Relaxed structures from a DFT study of the C54 TiSi2(001) / 6.8 S atoms per nm² / C54 TiSi2(001) junction

They can include metastable forms and reference structures, such as a clean host or a free molecule. Learned potentials proposed many of the starting structures, and made any amorphous part.

One of the parted halves (S3Si32Ti16), relaxed in r2SCAN with the first 18 atoms held:
51
Lattice="8.2279 0 0 -4.1139 7.1682 0 0 0 36" pbc="T T F"
Ti 2.057 1.195 6.5
Si 4.834 1.195 6.5
Si 7.508 1.195 6.5
Ti -2.057 3.584 6.5
Si 0.72 3.584 6.5
Si 3.394 3.584 6.5
Si -3.394 5.973 6.5
Si -0.72 5.973 6.5
Ti 2.057 5.973 6.5
Ti 0 0 8.63
Si 2.777 0 8.63
Si 5.451 0 8.63
Si -1.337 2.389 8.63
Si 1.337 2.389 8.63
Ti 4.114 2.389 8.63
Ti 0 4.779 8.63
Si 2.777 4.779 8.63
Si 5.451 4.779 8.63
Si 0.727 1.192 10.758
Si 3.395 1.185 10.769
Ti 6.174 1.198 10.79
Si -0.734 3.59 10.754
Ti 2.051 3.591 10.782
Si 4.832 3.594 10.782
Ti -2.051 5.966 10.76
Si 0.741 5.967 10.774
Si 3.381 5.974 10.786
Si 1.304 0.014 12.855
Ti -0.037 2.378 12.866
Si 2.76 2.359 12.875
Si 5.457 2.41 12.927
Si -1.369 4.732 12.897
Si 1.323 4.79 12.925
Ti 4.103 4.785 12.933
Ti 0.008 7.164 12.915
Si 6.896 0.005 12.952
Si 0.863 3.439 14.93
Si -0.966 6.033 14.907
Si 4.83 1.243 14.972
Si 3.32 3.507 15.035
Si -3.384 6.093 15.042
Si -0.572 1.128 15.053
Ti 2.097 1.195 15.108
Ti 6.114 3.622 15.1
Ti 2.042 5.981 15.11
S -0.04 4.76 16.443
Si 3.871 4.926 16.819
Si 6.217 1.019 16.854
Ti 4.055 2.309 17.2
S 2.489 0.679 17.362
S 3.985 4.086 18.734

One of the parted halves (SSi30Ti15), relaxed in r2SCAN with the first 18 atoms held:
46
Lattice="8.2279 0 0 -4.1139 7.1682 0 0 0 36" pbc="T T F"
Si 0.901 1.175 25.986
Si 3.575 1.175 25.986
Ti 6.352 1.175 25.986
Si -0.539 3.564 25.986
Ti 2.238 3.564 25.986
Si 5.015 3.564 25.986
Ti -1.876 5.954 25.986
Si 0.901 5.954 25.986
Si 3.575 5.954 25.986
Ti 0.181 2.369 28.116
Si 2.958 2.369 28.116
Si 5.632 2.369 28.116
Si -1.156 4.759 28.116
Si 1.518 4.759 28.116
Ti 4.295 4.759 28.116
Si -2.596 7.148 28.116
Ti 0.181 7.148 28.116
Si 2.958 7.148 28.116
S 2.242 3.57 18.172
Si 5.761 2.41 19.511
Si -1.292 4.709 19.501
Si 7.101 0.124 19.62
Si 3.342 2.304 19.633
Ti 0.182 2.355 19.57
Si 1.122 4.826 19.63
Ti 4.292 4.772 19.57
Si -2.625 7.003 19.618
Ti 0.181 7.151 19.618
Si -0.532 1.186 21.738
Ti 2.257 1.176 21.668
Si 5.048 1.201 21.706
Si 0.931 3.53 21.708
Ti -1.876 3.565 21.74
Si 3.546 3.6 21.71
Si -3.221 5.943 21.737
Si -0.575 5.927 21.703
Ti 2.216 5.953 21.667
Si 1.517 2.352 23.842
Ti 4.294 2.38 23.841
Ti 0.18 4.749 23.84
Si 2.957 4.777 23.842
Si 1.496 7.144 23.834
Si -1.135 7.152 23.833
Si -1.145 2.368 23.862
Si -2.608 4.761 23.863
Ti -3.933 7.148 23.856

One of the parted halves (SSi31Ti15), relaxed in r2SCAN with the first 18 atoms held:
47
Lattice="8.2279 0 0 -4.1139 7.1682 0 0 0 36" pbc="T T F"
Ti 2.057 1.195 6.5
Si 4.834 1.195 6.5
Si 7.508 1.195 6.5
Ti -2.057 3.584 6.5
Si 0.72 3.584 6.5
Si 3.394 3.584 6.5
Si -3.394 5.973 6.5
Si -0.72 5.973 6.5
Ti 2.057 5.973 6.5
Ti 0 0 8.63
Si 2.777 0 8.63
Si 5.451 0 8.63
Si -1.337 2.389 8.63
Si 1.337 2.389 8.63
Ti 4.114 2.389 8.63
Ti 0 4.779 8.63
Si 2.777 4.779 8.63
Si 5.451 4.779 8.63
Si 0.73 1.209 10.765
Si 3.383 1.181 10.765
Ti 6.17 1.195 10.773
Si -0.736 3.582 10.774
Ti 2.055 3.598 10.774
Si 4.854 3.573 10.778
Ti -2.056 5.96 10.773
Si 0.735 5.976 10.774
Si 3.372 5.984 10.778
Si 6.883 0.021 12.945
Ti -0.003 2.396 12.923
Si 2.793 2.407 12.875
Si 5.455 2.368 12.945
Si -1.341 4.751 12.925
Si 1.34 4.806 12.925
Ti 4.112 4.778 12.885
Si -2.797 7.149 12.875
Ti 0 7.161 12.924
Ti 2.056 1.194 14.965
Si 1 3.485 14.983
Si 3.442 3.485 15.03
Si -3.446 6.073 15.032
Si -1.005 6.068 14.983
Si -0.589 1.115 15.088
Si 4.701 1.275 15.088
Ti 6.199 3.515 15.104
Ti 2.024 6.043 15.103
S -0.001 4.778 16.468
Si 6.17 1.196 16.853

One of the parted halves (S3Si31Ti16), relaxed in r2SCAN with the first 18 atoms held:
50
Lattice="8.2279 0 0 -4.1139 7.1682 0 0 0 36" pbc="T T F"
Si 0.901 1.175 25.986
Si 3.575 1.175 25.986
Ti 6.352 1.175 25.986
Si -0.539 3.564 25.986
Ti 2.238 3.564 25.986
Si 5.015 3.564 25.986
Ti -1.876 5.954 25.986
Si 0.901 5.954 25.986
Si 3.575 5.954 25.986
Ti 0.181 2.369 28.116
Si 2.958 2.369 28.116
Si 5.632 2.369 28.116
Si -1.156 4.759 28.116
Si 1.518 4.759 28.116
Ti 4.295 4.759 28.116
Si -2.596 7.148 28.116
Ti 0.181 7.148 28.116
Si 2.958 7.148 28.116
S 0.768 2.027 17.191
S 4.998 3.209 17.538
Ti 2.571 3.385 17.601
Si 2.207 5.885 17.683
S -1.774 6.065 18.224
Si 5.696 2.255 19.439
Si 7.049 0.078 19.461
Ti 0.248 2.376 19.453
Ti 4.313 4.783 19.474
Ti 0.202 7.096 19.542
Si 1.525 4.665 19.58
Si 1.259 0.075 19.735
Si 3.017 2.312 19.738
Si -0.933 4.646 19.693
Si -0.586 1.186 21.711
Si 5.015 1.156 21.711
Ti -1.92 3.541 21.678
Si 0.89 3.531 21.732
Si 3.572 3.592 21.703
Si -3.228 5.917 21.713
Si -0.561 5.959 21.716
Ti 2.236 5.973 21.686
Ti 2.223 1.159 21.763
Si -1.153 2.378 23.828
Ti 4.293 2.373 23.837
Si -2.606 4.746 23.849
Ti 0.18 4.761 23.841
Si 2.956 4.768 23.834
Ti -3.93 7.144 23.842
Si 1.517 7.151 23.835
Si 1.505 2.375 23.86
Si -1.14 7.136 23.863
